Relaxed structures from a DFT study of a Ga vacancy near the interface of Al2O3 on GaN(0001)

They can include metastable forms and reference structures, such as a clean host or a free molecule. Learned potentials proposed many of the starting structures, and made any amorphous part.

A periodic cell (Al52Ga74H4N75O79, charge +3), relaxed in r2SCAN:
284
Lattice="11.4785 0 0 -0.4415 11.47 0 -0.3313 -0.3754 23.6772" pbc="T T T"
N 0.81 10.062 0.042
N 8.759 2.439 0.097
N 2.533 3.986 0.056
N 10.978 4.778 0.111
N 7.904 5.455 0.131
N 6.553 0.154 0.219
N 0.343 1.668 0.174
N 4.777 6.227 0.156
N 6.982 8.522 0.195
N 3.922 9.315 0.239
N 10.078 7.812 0.307
N 9.165 10.864 0.275
N 1.774 7.058 0.359
Ga 6.575 6.694 0.456
Ga 7.355 3.681 0.64
Ga 5.161 1.469 0.65
Ga 2.166 2.181 0.68
Ga 10.495 2.997 0.741
Ga 2.553 10.609 0.73
Ga 8.318 0.714 0.818
Ga 4.32 4.415 0.766
Ga 1.256 5.221 0.782
Ga 9.63 5.989 0.792
Ga 0.384 8.343 0.84
Ga 5.679 9.829 0.803
Ga 10.982 11.321 0.77
Ga 3.594 7.519 0.907
Ga 8.724 9.068 0.864
N 5.186 1.43 2.652
N 2.091 2.185 2.658
N 10.505 2.968 2.708
N 7.393 3.683 2.66
N 4.288 4.412 2.654
N 1.246 5.264 2.74
N 2.54 10.608 2.707
N 10.967 11.36 2.724
N 8.299 0.668 2.759
N 9.636 6.018 2.755
N 0.398 8.311 2.788
N 8.748 9.072 2.799
N 5.646 9.884 2.752
N 3.613 7.481 2.976
Ga 3.423 0.958 3.324
Ga 0.36 1.69 3.346
Ga 5.588 3.249 3.29
Ga 2.596 3.975 3.309
Ga 6.508 0.256 3.362
Ga 8.754 2.433 3.366
Ga 10.998 4.716 3.392
Ga 8.065 5.245 3.419
Ga 10.093 7.797 3.413
Ga 3.883 9.47 3.43
Ga 0.798 10.11 3.414
Ga 9.223 10.912 3.397
Ga 1.665 6.997 3.457
Ga 7.035 8.917 3.52
N 4.73 6.905 3.617
N 4.698 6.725 4.887
N 6.516 0.197 5.308
N 3.406 0.969 5.29
N 0.319 1.701 5.306
N 8.723 2.482 5.315
N 5.636 3.235 5.27
N 2.497 4.002 5.293
N 10.92 4.756 5.337
N 7.817 5.527 5.267
N 10.038 7.821 5.346
N 3.84 9.437 5.344
N 9.174 10.894 5.337
N 1.599 7.052 5.373
N 6.966 8.642 5.36
N 0.763 10.12 5.352
Ga 6.547 6.838 5.872
Ga 11.374 -0.066 6.013
Ga 8.284 0.693 5.981
Ga 5.171 1.43 5.955
Ga 2.057 2.195 5.978
Ga 10.491 2.967 5.994
Ga 7.384 3.722 5.969
Ga 4.223 4.258 5.969
Ga 1.192 5.265 6.023
Ga 9.617 6.043 5.988
Ga 3.296 7.688 5.966
Ga 0.303 8.353 6.023
Ga 8.771 9.124 6.02
Ga 5.602 9.921 6.013
Ga 2.497 10.691 6.004
N 4.294 4.533 7.832
N 6.499 6.821 7.796
N 8.278 0.68 7.916
N 5.159 1.465 7.888
N 2.079 2.215 7.927
N 10.503 2.962 7.939
N 7.4 3.752 7.889
N 9.581 6.034 7.911
N 3.407 7.59 7.869
N 8.749 9.102 7.936
N 5.613 9.9 7.921
N 2.51 10.649 7.933
N -0.094 -0.083 7.954
N 1.192 5.271 7.967
N 0.326 8.329 7.954
Ga 5.631 3.24 8.518
Ga 7.814 5.542 8.55
Ga 4.747 6.324 8.475
Ga 6.958 8.626 8.516
Ga 6.501 0.225 8.581
Ga 3.404 0.95 8.605
Ga 8.729 2.46 8.559
Ga 2.533 3.988 8.565
Ga 10.876 4.754 8.602
Ga 1.65 7.067 8.596
Ga 10.049 7.797 8.615
Ga 3.84 9.387 8.56
Ga 0.768 10.1 8.644
Ga 9.179 10.897 8.61
Ga 0.331 1.679 8.652
N 5.617 3.267 10.42
N 4.768 6.331 10.38
N 6.973 8.666 10.431
N 6.474 0.26 10.509
N 3.385 0.937 10.542
N 8.726 2.463 10.479
N 2.59 3.987 10.501
N 7.794 5.549 10.496
N 10.056 7.761 10.546
N 3.837 9.383 10.48
N 9.2 10.897 10.54
N 0.333 1.646 10.63
N 10.859 4.754 10.556
N 1.686 7.04 10.556
N 0.786 10.03 10.589
Ga 1.209 5.228 11.015
Ga 7.381 3.733 11.055
Ga 4.366 4.569 11.073
Ga 6.494 6.875 11.076
Ga 3.477 7.595 11.095
Ga 8.757 9.117 11.107
Ga 5.621 9.928 11.066
Ga 8.264 0.683 11.197
Ga 5.133 1.531 11.179
Ga 2.111 2.222 11.221
Ga 10.462 2.937 11.159
Ga 2.523 10.622 11.224
Ga 9.518 6.029 11.282
Ga 0.327 8.248 11.272
Ga -0.525 11.282 11.324
H 8.292 0.632 12.727
O 1.102 5.04 12.835
O 6.585 7.394 12.827
O 4.781 1.954 12.939
O 7.313 3.38 12.867
O 4.778 4.79 12.897
O 3.884 7.502 12.881
O 9.071 8.969 12.925
O 5.334 9.995 12.872
O 1.824 2.466 13.048
O 10.387 3.01 13.079
O 9.025 6.131 13.123
O -0.252 10.719 13.105
O 2.556 10.842 13.093
O 0.224 7.861 13.161
Al 5.601 3.318 13.742
Al 8.142 7.676 13.669
Al 0.498 3.605 13.8
Al 5.297 8.382 13.809
Al 8.718 2.899 13.89
Al 4.027 6.063 13.919
Al 0.842 6.389 13.943
Al 4.167 10.892 13.938
Al 10.57 9.209 14.083
Al 1.135 11.146 14.322
Al 2.833 2.409 14.53
O 8.655 1.327 14.756
O -0.288 5.233 14.817
O 2.431 6.199 14.761
Al 9.344 5.731 14.903
O 6.967 8.619 14.855
O 5.531 0.473 15.004
O 4.111 3.617 14.979
O 4.25 9.417 14.966
O 5.087 6.855 15.056
O 9.652 7.618 15.094
O 0.421 0.787 15.191
O 3.04 0.752 15.22
O 6.653 2.977 15.213
O 8.983 4.015 15.183
O 0.715 9.624 15.235
O 9.443 10.243 15.229
Al 10.147 0.502 15.38
O 1.352 3.157 15.367
Al 7.022 1.171 15.587
O 7.54 5.943 15.646
Al 7.956 9.643 15.947
Al 6.506 7.313 16.121
Al 7.466 4.22 16.273
Al 4.498 0.84 16.491
Al 2.428 6.495 16.508
Al 0.624 1.979 16.645
Al -0.142 5.059 16.619
O 7.242 11.091 16.564
Al 4.332 3.966 16.707
Al 4.076 9.158 16.654
O 10.327 1.443 16.856
O 0.752 6.499 16.892
O 2.598 8.216 16.855
Al 0.986 9.092 16.89
O 9.745 5.822 16.966
Al 9.626 7.609 17.003
O 7.977 8.271 17.088
O 6.139 1.45 17.203
O 3.807 2.372 17.268
O 5.912 4.533 17.338
O 5.331 8.048 17.348
O 3.234 5.219 17.429
O 10.778 8.888 17.439
O 0.004 3.564 17.524
O 3.98 10.751 17.461
O 8.495 3.817 17.77
Al 9.531 2.444 18.034
Al 7.125 0.369 18.077
O 1.522 1.406 18.147
O 1.567 9.846 18.484
Al 9.078 5.358 18.672
O 8.479 1.168 18.771
Al 3.265 2.298 18.943
O 9.703 7.212 19.024
Al 5.881 4.619 19.14
Al 5.072 7.666 19.051
Al 10.278 9.291 19.112
Al 1.532 -0.035 19.212
O 5.901 10.787 19.259
O -0.627 11.013 19.303
Al 0.304 3.448 19.382
O 2.133 3.668 19.372
Al 2.916 5.311 19.359
O 3.755 8.797 19.45
O 8.694 10.106 19.399
Al 4.088 10.638 19.352
O 10.541 2.191 19.508
O 10.69 4.94 19.501
O 4.651 6.003 19.466
O 1.669 6.635 19.459
O 3.4 0.589 19.618
Al 9.863 0.488 19.673
O 4.808 3.272 19.67
O 7.521 5.207 19.668
Al 1.949 8.434 19.654
Al -0.189 6.659 19.822
O 6.502 8.08 19.937
Al 7.11 9.684 19.857
O 0.12 8.503 20.096
O 1.584 -0.306 21.147
O 6.747 2.083 21.328
O 0.531 3.575 21.315
O 3.022 5.129 21.307
O 9.333 0.614 21.417
O 3.984 10.598 21.356
Al 5.243 2.917 21.526
Al 7.616 5.106 21.517
O 2.046 8.61 21.496
O 3.42 2.267 21.563
O 8.956 3.861 21.59
O 5.831 4.768 21.575
O 10.814 6.315 21.581
O 7.237 9.733 21.648
Al 3.172 0.439 21.66
Al 2.235 3.614 21.838
O 8.021 6.881 21.757
O 4.85 7.63 21.778
Al 6.64 8.053 21.828
O 10.031 9.235 21.767
Al 0.482 9.563 21.753
Al 8.362 2.115 21.872
Al 10.623 4.512 21.877
Al 4.468 5.879 21.911
Al 3.664 8.98 22.026
Al 9.648 7.505 22.144
Al 8.773 10.457 22.119
H -0.009 1.276 22.829
H 6.248 -0.248 22.873
H 1.515 6.751 23.016
N 5.279 2.837 23.629
N 3.1 0.487 23.653

A periodic cell (Al52Ga74H4N75O79, charge +4, net moment 1 μB), relaxed in r2SCAN:
284
Lattice="11.4785 0 0 -0.4415 11.47 0 -0.3313 -0.3754 23.6772" pbc="T T T"
N 2.511 3.998 0.023
N 0.796 10.079 0.039
N 8.728 2.495 0.119
N 10.927 4.804 0.126
N 6.547 0.182 0.218
N 0.321 1.691 0.178
N 4.746 6.247 0.192
N 6.961 8.56 0.193
N 3.905 9.335 0.225
N 1.736 7.068 0.343
N 10.055 7.835 0.325
N 9.152 10.892 0.273
Ga 5.146 1.476 0.641
Ga 6.507 6.781 0.596
Ga 2.148 2.19 0.658
Ga 4.294 4.425 0.673
Ga 2.537 10.625 0.722
Ga 8.312 0.739 0.834
Ga 10.476 3.016 0.77
Ga 7.319 3.677 0.777
Ga 1.233 5.229 0.774
Ga 0.366 8.368 0.847
Ga 5.658 9.862 0.797
Ga 10.97 11.336 0.771
Ga 9.667 6.048 0.92
Ga 3.539 7.555 0.889
Ga 8.707 9.099 0.878
N 7.787 5.564 1.01
N 5.168 1.414 2.649
N 2.103 2.183 2.649
N 4.265 4.224 2.605
N 10.517 2.961 2.726
N 1.276 5.256 2.735
N 5.641 9.881 2.747
N 2.537 10.611 2.699
N 10.973 11.357 2.724
N 8.311 0.64 2.767
N 7.405 3.544 2.759
N 0.407 8.323 2.787
N 8.754 9.06 2.805
N 9.774 6.017 2.851
N 3.587 7.486 2.95
Ga 8.032 5.294 3.172
Ga 3.416 0.939 3.336
Ga 6.52 0.244 3.369
Ga 0.359 1.679 3.356
Ga 8.786 2.393 3.422
Ga 5.656 3.155 3.367
Ga 2.524 3.945 3.356
Ga 11.025 4.701 3.439
Ga 10.114 7.803 3.45
Ga 3.879 9.481 3.43
Ga 0.802 10.109 3.421
Ga 9.232 10.896 3.408
Ga 1.647 7.001 3.463
Ga 7.043 8.927 3.526
N 4.709 6.923 3.578
N 4.696 6.733 4.834
N 7.813 5.525 5.139
N 6.521 0.185 5.308
N 3.411 0.957 5.294
N 0.331 1.685 5.309
N 5.633 3.215 5.298
N 2.503 3.991 5.305
N 3.844 9.427 5.336
N 9.178 10.884 5.343
N 8.744 2.459 5.351
N 10.942 4.731 5.369
N 1.601 7.041 5.374
N 10.045 7.824 5.368
N 6.965 8.635 5.358
N 0.769 10.11 5.353
Ga 6.586 6.814 5.844
Ga 7.412 3.746 5.929
Ga 9.599 6.022 5.94
Ga 11.378 -0.081 6.022
Ga 8.29 0.68 6.001
Ga 5.177 1.403 5.978
Ga 2.058 2.171 5.997
Ga 10.506 2.951 6.019
Ga 4.22 4.214 6.012
Ga 1.194 5.262 6.05
Ga 3.297 7.682 5.964
Ga 0.307 8.345 6.039
Ga 8.773 9.117 6.032
Ga 5.606 9.907 6.018
Ga 2.498 10.677 6.012
N 4.298 4.519 7.85
N 6.505 6.808 7.771
N 8.281 0.666 7.927
N 5.164 1.451 7.897
N 2.085 2.202 7.934
N 7.406 3.749 7.862
N 9.578 6.02 7.88
N 3.414 7.578 7.861
N 8.75 9.094 7.942
N 5.616 9.89 7.921
N 2.513 10.635 7.933
N -0.09 -0.096 7.956
N 10.513 2.949 7.951
N 1.201 5.263 7.979
N 0.334 8.317 7.961
Ga 5.649 3.227 8.517
Ga 7.82 5.533 8.54
Ga 4.759 6.318 8.469
Ga 6.96 8.612 8.514
Ga 6.508 0.211 8.593
Ga 3.41 0.933 8.61
Ga 8.731 2.454 8.551
Ga 2.535 3.975 8.577
Ga 10.874 4.749 8.595
Ga 1.66 7.059 8.602
Ga 10.049 7.779 8.604
Ga 3.845 9.376 8.562
Ga 9.184 10.886 8.621
Ga 0.332 1.663 8.659
Ga 0.77 10.089 8.652
N 5.623 3.252 10.419
N 4.775 6.323 10.373
N 6.974 8.656 10.429
N 6.479 0.253 10.517
N 3.389 0.919 10.539
N 8.731 2.457 10.471
N 2.597 3.974 10.502
N 10.864 4.748 10.549
N 7.798 5.541 10.487
N 10.058 7.75 10.535
N 3.842 9.373 10.476
N 9.205 10.89 10.548
N 0.333 1.632 10.626
N 1.696 7.031 10.556
N 0.786 10.02 10.594
Ga 7.388 3.725 11.045
Ga 1.214 5.218 11.008
Ga 4.374 4.56 11.064
Ga 6.5 6.867 11.076
Ga 3.485 7.587 11.09
Ga 8.761 9.108 11.102
Ga 5.624 9.92 11.067
Ga 8.271 0.679 11.2
Ga 5.131 1.517 11.177
Ga 2.112 2.204 11.2
Ga 10.468 2.929 11.151
Ga 2.525 10.605 11.227
Ga 9.523 6.022 11.274
Ga 0.328 8.235 11.264
Ga -0.521 11.272 11.337
H 8.308 0.644 12.731
O 1.122 5.025 12.826
O 6.587 7.389 12.828
O 4.748 1.942 12.941
O 7.316 3.352 12.851
O 4.807 4.786 12.886
O 3.902 7.508 12.875
O 9.076 8.969 12.92
O 5.332 10.008 12.871
O 1.821 2.434 13.016
O 10.404 3.001 13.073
O 9.035 6.133 13.115
O 0.229 7.844 13.145
O -0.249 10.715 13.121
O 2.552 10.817 13.092
Al 5.61 3.3 13.723
Al 8.146 7.675 13.661
Al 0.526 3.587 13.782
Al 5.304 8.401 13.804
Al 8.732 2.887 13.873
Al 4.064 6.066 13.897
Al 0.873 6.385 13.923
Al 4.16 10.911 13.944
Al 10.574 9.198 14.082
Al 1.144 11.098 14.341
Al 2.872 2.358 14.457
O 2.466 6.182 14.736
O 8.682 1.328 14.764
O -0.251 5.239 14.817
O 6.97 8.627 14.844
O 4.115 3.583 14.943
Al 9.378 5.734 14.883
O 5.559 0.474 15.002
O 4.265 9.431 14.967
O 8.977 4.033 15.143
O 5.088 6.859 15.07
O 9.65 7.629 15.08
O 0.468 0.748 15.246
O 3.087 0.715 15.194
O 6.667 2.963 15.187
O 0.718 9.557 15.228
O 9.455 10.258 15.234
O 1.398 3.127 15.325
Al 10.185 0.515 15.389
Al 7.044 1.173 15.582
O 7.563 5.966 15.664
Al 7.958 9.66 15.925
Al 6.514 7.331 16.119
Al 7.459 4.228 16.213
Al 4.519 0.846 16.483
Al 2.494 6.53 16.465
Al 0.665 2.028 16.639
Al -0.06 5.151 16.61
O 7.241 11.094 16.563
Al 4.272 3.952 16.655
Al 4.114 9.189 16.655
O 10.355 1.551 16.822
O 0.78 6.675 16.782
O 9.801 5.847 16.936
O 2.674 8.222 16.872
Al 0.975 8.94 16.865
Al 9.607 7.634 16.974
O 7.972 8.299 17.082
O 6.15 1.464 17.203
O 5.864 4.527 17.236
O 3.799 2.368 17.266
O 3.178 5.199 17.417
O 5.36 8.074 17.362
O 10.752 8.896 17.437
O 0.164 3.672 17.519
O 4.001 10.769 17.477
O 8.492 3.832 17.72
Al 9.466 2.429 18.019
Al 7.104 0.349 18.071
O 1.533 1.435 18.173
O 1.545 9.807 18.469
Al 9.095 5.377 18.581
O 8.467 1.147 18.758
Al 3.214 2.278 18.922
Al 5.823 4.627 18.998
O 9.665 7.198 19.015
Al 5.076 7.678 19.054
Al 10.28 9.328 19.093
Al 1.535 -0.056 19.186
O 5.906 10.766 19.27
O -0.635 11.049 19.284
Al 0.284 3.481 19.369
Al 2.905 5.323 19.36
O 4.645 6.005 19.42
O 1.628 6.625 19.446
O 8.701 10.116 19.444
Al 4.092 10.636 19.363
O 10.507 2.234 19.473
O 2.138 3.664 19.464
O 10.648 4.95 19.498
O 7.46 5.255 19.495
O 3.752 8.794 19.482
O 3.396 0.584 19.621
Al 9.856 0.515 19.686
O 4.818 3.311 19.668
Al 1.931 8.431 19.651
Al -0.237 6.673 19.834
Al 7.116 9.664 19.868
O 6.508 8.056 19.969
O 0.088 8.511 20.098
O 1.576 -0.314 21.136
Al 7.594 5.149 21.238
O 6.726 2.072 21.314
O 0.482 3.605 21.325
O 3.05 5.15 21.315
O 9.318 0.651 21.432
O 3.979 10.604 21.362
Al 5.242 2.934 21.495
O 2.023 8.599 21.494
Al 3.164 0.445 21.645
O 3.432 2.277 21.564
O 8.865 3.937 21.617
O 10.777 6.328 21.587
O 5.897 4.807 21.669
O 7.235 9.722 21.66
Al 2.217 3.626 21.766
O 7.976 6.802 21.84
O 4.837 7.629 21.795
O 10.009 9.229 21.792
Al 0.464 9.562 21.751
Al 8.319 2.142 21.902
Al 10.575 4.538 21.895
Al 6.619 8.051 21.867
Al 4.486 5.888 21.951
Al 3.645 8.983 22.005
Al 8.763 10.473 22.115
Al 9.615 7.504 22.171
H -0.043 1.301 22.833
H 6.247 -0.222 22.872
H 1.471 6.761 22.999
N 3.087 0.502 23.645
N 5.284 2.856 23.642

A periodic cell (Al52Ga74H4N75O79, charge +4, net moment 1 μB), relaxed in r2SCAN:
284
Lattice="11.4785 0 0 -0.4415 11.47 0 -0.3313 -0.3754 23.6772" pbc="T T T"
N 2.509 3.985 0.01
N 7.855 5.464 0.045
N 0.797 10.073 0.035
N 8.72 2.445 0.146
N 10.936 4.763 0.082
N 0.341 1.67 0.175
N 4.752 6.243 0.167
N 6.965 8.541 0.151
N 3.903 9.309 0.239
N 6.527 0.166 0.264
N 1.715 7.053 0.304
N 10.041 7.823 0.288
N 9.15 10.884 0.281
Ga 4.271 4.464 0.48
Ga 2.16 2.168 0.655
Ga 10.482 2.988 0.745
Ga 1.198 5.229 0.723
Ga 6.571 6.73 0.724
Ga 2.537 10.592 0.742
Ga 5.126 1.38 0.814
Ga 7.437 3.754 0.8
Ga 9.585 5.997 0.772
Ga 0.335 8.35 0.811
Ga 5.676 9.803 0.83
Ga 10.964 11.317 0.775
Ga 8.299 0.71 0.868
Ga 3.515 7.519 0.871
Ga 8.688 9.079 0.871
N 5.545 3.268 0.98
N 2.161 2.172 2.647
N 10.56 2.942 2.708
N 1.227 5.253 2.697
N 9.645 6.016 2.738
N 6.772 6.816 2.655
N 2.546 10.561 2.719
N 10.974 11.346 2.726
N 8.304 0.663 2.797
N 5.193 1.256 2.776
N 7.573 3.712 2.771
N 0.363 8.319 2.755
N 8.739 9.084 2.804
N 5.657 9.792 2.776
N 3.526 7.423 2.936
Ga 5.845 3.015 3.15
Ga 6.565 0.089 3.435
Ga 3.431 0.871 3.398
Ga 0.352 1.638 3.364
Ga 8.826 2.419 3.425
Ga 10.904 4.723 3.38
Ga 7.908 5.47 3.403
Ga 1.561 7.012 3.436
Ga 10.059 7.801 3.391
Ga 6.982 8.572 3.419
Ga 3.903 9.382 3.442
Ga 0.799 10.091 3.418
Ga 9.202 10.868 3.406
Ga 2.226 3.864 3.455
N 4.153 6.331 3.563
N 4.316 6.338 4.821
N 5.638 3.247 5.127
N 3.406 0.944 5.325
N 0.35 1.69 5.311
N 2.504 3.975 5.305
N 10.948 4.736 5.325
N 7.865 5.515 5.327
N 1.595 7.05 5.344
N 10.042 7.807 5.338
N 6.958 8.612 5.348
N 9.194 10.888 5.346
N 6.539 0.174 5.357
N 8.757 2.456 5.356
N 3.864 9.413 5.356
N 0.779 10.107 5.351
Ga 4.307 4.444 5.808
Ga 5.186 1.451 5.923
Ga 7.405 3.72 5.935
Ga 11.391 -0.081 6.02
Ga 8.304 0.675 6.01
Ga 2.086 2.171 6.021
Ga 10.517 2.954 6.014
Ga 1.197 5.274 6.034
Ga 9.665 6.02 6
Ga 3.311 7.688 5.957
Ga 0.298 8.351 6.025
Ga 8.779 9.13 6.006
Ga 5.63 9.891 6.028
Ga 2.516 10.658 6.023
Ga 6.838 6.893 6.064
N 4.324 4.551 7.738
N 8.297 0.67 7.938
N 5.175 1.476 7.859
N 2.097 2.214 7.942
N 10.524 2.96 7.948
N 7.408 3.742 7.869
N 9.611 6.025 7.925
N 6.547 6.83 7.899
N 3.423 7.583 7.857
N 8.764 9.099 7.934
N 5.63 9.895 7.939
N 2.525 10.638 7.942
N -0.075 -0.087 7.956
N 1.215 5.272 7.959
N 0.34 8.323 7.952
Ga 5.631 3.253 8.482
Ga 2.583 3.998 8.526
Ga 4.758 6.313 8.467
Ga 6.508 0.233 8.58
Ga 3.43 0.943 8.595
Ga 8.74 2.455 8.554
Ga 10.905 4.748 8.613
Ga 7.855 5.507 8.585
Ga 1.668 7.069 8.596
Ga 10.063 7.796 8.623
Ga 6.984 8.659 8.57
Ga 3.859 9.378 8.565
Ga 9.2 10.891 8.621
Ga 0.344 1.673 8.659
Ga 0.781 10.095 8.65
N 5.625 3.269 10.397
N 4.781 6.335 10.371
N 6.476 0.273 10.514
N 3.4 0.93 10.53
N 8.742 2.465 10.476
N 2.614 3.994 10.469
N 7.814 5.541 10.518
N 6.989 8.678 10.471
N 3.85 9.379 10.48
N 0.342 1.641 10.624
N 10.882 4.753 10.561
N 1.701 7.041 10.552
N 10.067 7.764 10.552
N 0.792 10.028 10.592
N 9.216 10.898 10.55
Ga 7.389 3.724 11.046
Ga 1.234 5.226 11.008
Ga 4.383 4.574 11.056
Ga 6.506 6.874 11.083
Ga 3.492 7.595 11.095
Ga 8.776 9.123 11.13
Ga 5.626 9.941 11.076
Ga 8.275 0.685 11.195
Ga 5.13 1.543 11.177
Ga 2.124 2.223 11.177
Ga 10.478 2.936 11.155
Ga 2.532 10.615 11.216
Ga 9.541 6.03 11.286
Ga 0.34 8.246 11.274
Ga -0.511 11.282 11.336
H 8.304 0.635 12.726
O 1.124 5.043 12.831
O 6.584 7.387 12.839
O 4.725 2.004 12.94
O 7.323 3.361 12.858
O 4.829 4.818 12.869
O 3.894 7.506 12.883
O 9.076 8.97 12.946
O 5.324 10.008 12.877
O 1.835 2.459 12.996
O 10.411 3.016 13.078
O 9.047 6.143 13.121
O -0.252 10.723 13.123
O 2.546 10.816 13.08
O 0.234 7.858 13.155
Al 5.62 3.345 13.721
Al 8.137 7.674 13.676
Al 0.541 3.594 13.776
Al 5.296 8.398 13.807
Al 8.745 2.909 13.877
Al 4.056 6.06 13.908
Al 0.868 6.398 13.936
Al 4.145 10.901 13.94
Al 10.574 9.206 14.097
Al 1.138 11.114 14.336
Al 2.907 2.385 14.426
O 8.671 1.344 14.751
O -0.256 5.257 14.84
O 2.458 6.197 14.751
O 4.119 3.66 14.928
Al 9.382 5.748 14.879
O 6.964 8.639 14.851
O 5.562 0.486 14.968
O 4.253 9.433 14.971
O 5.086 6.861 15.073
O 9.668 7.633 15.102
O 3.089 0.722 15.156
O 0.449 0.759 15.244
O 6.658 2.999 15.202
O 8.991 4.042 15.164
O 0.71 9.579 15.242
O 9.449 10.266 15.247
O 1.409 3.126 15.309
Al 10.165 0.525 15.39
Al 7.037 1.195 15.565
O 7.579 5.993 15.617
Al 7.953 9.664 15.937
Al 6.509 7.335 16.118
Al 7.476 4.266 16.218
Al 4.518 0.844 16.442
Al 2.472 6.537 16.478
Al 0.642 2.045 16.605
Al -0.099 5.173 16.641
O 7.242 11.113 16.555
Al 4.315 3.989 16.652
Al 4.096 9.192 16.659
O 10.327 1.588 16.81
O 0.762 6.683 16.806
O 2.652 8.231 16.883
Al 0.957 8.963 16.882
O 9.772 5.854 17.015
Al 9.603 7.636 16.99
O 7.965 8.294 17.087
O 6.132 1.471 17.182
O 3.779 2.379 17.165
O 5.896 4.625 17.23
O 3.181 5.205 17.422
O 5.348 8.085 17.355
O 0.185 3.686 17.524
O 10.74 8.903 17.468
O 3.979 10.787 17.462
O 8.459 3.865 17.764
Al 9.44 2.454 18.028
Al 7.095 0.365 18.054
O 1.526 1.409 18.134
O 1.545 9.833 18.482
Al 9.046 5.394 18.71
O 8.433 1.183 18.773
Al 3.116 2.241 18.768
Al 5.893 4.718 19.004
O 9.668 7.226 19.083
Al 5.069 7.708 19.054
Al 10.246 9.303 19.136
Al 1.509 -0.057 19.212
Al 2.912 5.327 19.334
O 5.882 10.813 19.265
O -0.649 11.036 19.334
O 10.519 2.217 19.447
O 4.837 3.321 19.448
Al 0.277 3.476 19.367
O 4.646 6.03 19.425
O 1.634 6.629 19.44
O 8.668 10.144 19.399
Al 4.074 10.658 19.35
O 2.156 3.632 19.467
O 10.651 4.942 19.544
O 3.742 8.819 19.46
O 3.403 0.644 19.629
Al 9.831 0.513 19.681
O 7.471 5.21 19.705
Al 1.935 8.44 19.653
Al -0.221 6.677 19.859
Al 7.089 9.708 19.876
O 6.489 8.105 19.953
O 0.107 8.516 20.112
Al 5.219 2.943 21.119
O 1.605 -0.277 21.152
O 0.501 3.563 21.308
O 3.019 5.168 21.287
O 9.28 0.652 21.423
O 3.984 10.61 21.355
O 6.612 2.049 21.527
O 2.036 8.621 21.493
O 3.564 2.335 21.632
O 8.895 3.822 21.576
O 5.739 4.666 21.618
Al 7.551 5.096 21.634
O 10.791 6.317 21.601
Al 3.213 0.46 21.665
Al 2.232 3.626 21.709
O 7.992 6.882 21.747
O 7.215 9.765 21.655
Al 10.566 4.5 21.835
O 4.834 7.629 21.774
O 10.007 9.26 21.759
Al 0.472 9.581 21.75
Al 8.287 2.117 21.935
Al 4.47 5.898 21.921
Al 6.63 8.07 21.872
Al 3.658 8.985 22.02
Al 9.607 7.518 22.128
Al 8.747 10.481 22.128
H -0.013 1.274 22.83
H 6.207 -0.218 22.918
H 1.434 6.75 22.961
N 3.11 0.496 23.667
